Relaxed structures: Tl2Se5

Films of Tl2Se5 were cut with (010) or (110) faces. Each has the bulk's composition, and bare surfaces. The in-plane lattice was held at the bulk's, and all atoms relaxed.

Tl2Se5 (C2/m), relaxed in HSE06:
{"group": "C2/m", "cell": {"a": 10.647, "b": 8.517, "c": 4.94, "beta": 115.0}, "sites": [["Se", "2a", 0, 0, 0], ["Se", "8j", 0.0874, 0.2233, 0.745], ["Tl", "4i", 0.1836, 0.5, 0.3536]]}

The (010) surface of Tl2Se5 (C2/m), 12.3 Å film, relaxed in HSE06:
21
Lattice="9.6619 -0.1186 0 -0.1595 4.9371 0 0 0 25.0533" pbc="T T F"
Se 4.012 0.76 6.19
Se 5.491 4.059 6.19
Se 4.751 2.409 7.834
Tl 7.729 0.75 8.504
Tl 1.773 4.068 8.504
Se 3.882 0.652 10.172
Se 5.62 4.166 10.172
Se 0.794 1.679 10.638
Se 8.709 3.14 10.638
Se 0 0 12.527
Tl 6.373 1.495 12.527
Tl 3.13 3.323 12.527
Se 0.794 1.679 14.416
Se 8.709 3.14 14.416
Se 3.882 0.652 14.881
Se 5.62 4.166 14.881
Tl 7.729 0.75 16.55
Tl 1.773 4.068 16.55
Se 4.751 2.409 17.219
Se 4.012 0.76 18.863
Se 5.491 4.059 18.863

The (010) surface of Tl2Se5 (C2/m), 12.3 Å film, relaxed in PBEsol:
21
Lattice="9.2609 -0.0003 0 -0.093 4.8875 0 0 0 25.0533" pbc="T T F"
Se 3.814 0.823 6.437
Se 5.354 4.064 6.437
Se 4.584 2.444 8.208
Tl 7.401 0.801 8.516
Tl 1.767 4.086 8.516
Se 3.701 0.769 10.323
Se 5.466 4.118 10.323
Se 0.838 1.63 10.615
Se 8.33 3.257 10.615
Se 0 0 12.527
Tl 6.228 1.599 12.527
Tl 2.94 3.288 12.527
Se 0.838 1.63 14.438
Se 8.33 3.257 14.438
Se 3.701 0.769 14.731
Se 5.466 4.118 14.731
Tl 7.401 0.801 16.537
Tl 1.767 4.086 16.537
Se 4.584 2.444 16.846
Se 3.814 0.823 18.616
Se 5.354 4.064 18.616

The (010) surface of Tl2Se5 (C2/m), 12.3 Å film, relaxed in r2SCAN:
21
Lattice="9.6195 -0.0755 0 -0.1363 4.976 0 0 0 25.0533" pbc="T T F"
Se 3.998 0.789 6.297
Se 5.485 4.112 6.297
Se 4.742 2.45 8.004
Tl 7.655 0.783 8.494
Tl 1.828 4.118 8.494
Se 3.865 0.687 10.251
Se 5.618 4.213 10.251
Se 0.798 1.684 10.609
Se 8.685 3.217 10.609
Se 0 0 12.527
Tl 6.413 1.589 12.527
Tl 3.07 3.311 12.527
Se 0.798 1.684 14.444
Se 8.685 3.217 14.444
Se 3.865 0.687 14.803
Se 5.618 4.213 14.803
Tl 7.655 0.783 16.559
Tl 1.828 4.118 16.559
Se 4.742 2.45 17.05
Se 3.998 0.789 18.757
Se 5.485 4.112 18.757

The (110) surface of Tl2Se5 (C2/m), 12.3 Å film, relaxed in HSE06:
14
Lattice="4.9391 0.0492 0 -2.3186 6.4135 0 0 0 23.167" pbc="T T F"
Tl 4.203 1.739 6.305
Se -1.632 4.914 6.393
Se 1.89 3.412 7.447
Se -0.223 5.625 8.215
Se 0.717 0.957 9.154
Se 1.747 6.258 10.447
Tl 3.223 3.468 10.485
Tl 1.578 0.736 12.682
Se 0.736 4.36 12.72
Se -0.855 3.198 14.013
Se 2.705 4.993 14.952
Se 2.911 0.793 15.72
Se -0.825 5.655 16.774
Tl 0.598 2.466 16.862

The (110) surface of Tl2Se5 (C2/m), 12.3 Å film, relaxed in PBEsol:
14
Lattice="4.8884 0.0001 0 -2.356 6.1929 0 0 0 23.167" pbc="T T F"
Se -1.622 4.767 6.498
Tl 4.008 1.354 6.718
Se 1.618 3.489 7.603
Se -0.064 5.367 8.416
Se 0.707 1.133 9.344
Tl 3.214 3.25 10.502
Se 1.597 6.03 10.532
Se 0.759 4.162 12.635
Tl 1.498 0.749 12.665
Se -0.883 2.866 13.823
Se 2.42 4.825 14.751
Se 3.095 0.51 15.564
Tl 0.705 2.645 16.449
Se -0.91 5.425 16.669

The (110) surface of Tl2Se5 (C2/m), 12.3 Å film, relaxed in r2SCAN:
14
Lattice="4.9777 0.0312 0 -2.3597 6.3671 0 0 0 23.167" pbc="T T F"
Se -1.561 4.955 6.408
Tl 4.124 1.45 6.631
Se 1.752 3.732 7.474
Se 0.01 5.564 8.309
Se 0.723 1.154 9.275
Tl 3.273 3.408 10.505
Se 1.744 6.274 10.467
Tl 1.551 0.744 12.662
Se 0.72 4.244 12.7
Se -0.876 2.966 13.892
Se 2.455 4.954 14.858
Se 3.072 0.419 15.693
Tl 0.7 2.701 16.536
Se -0.953 5.532 16.759
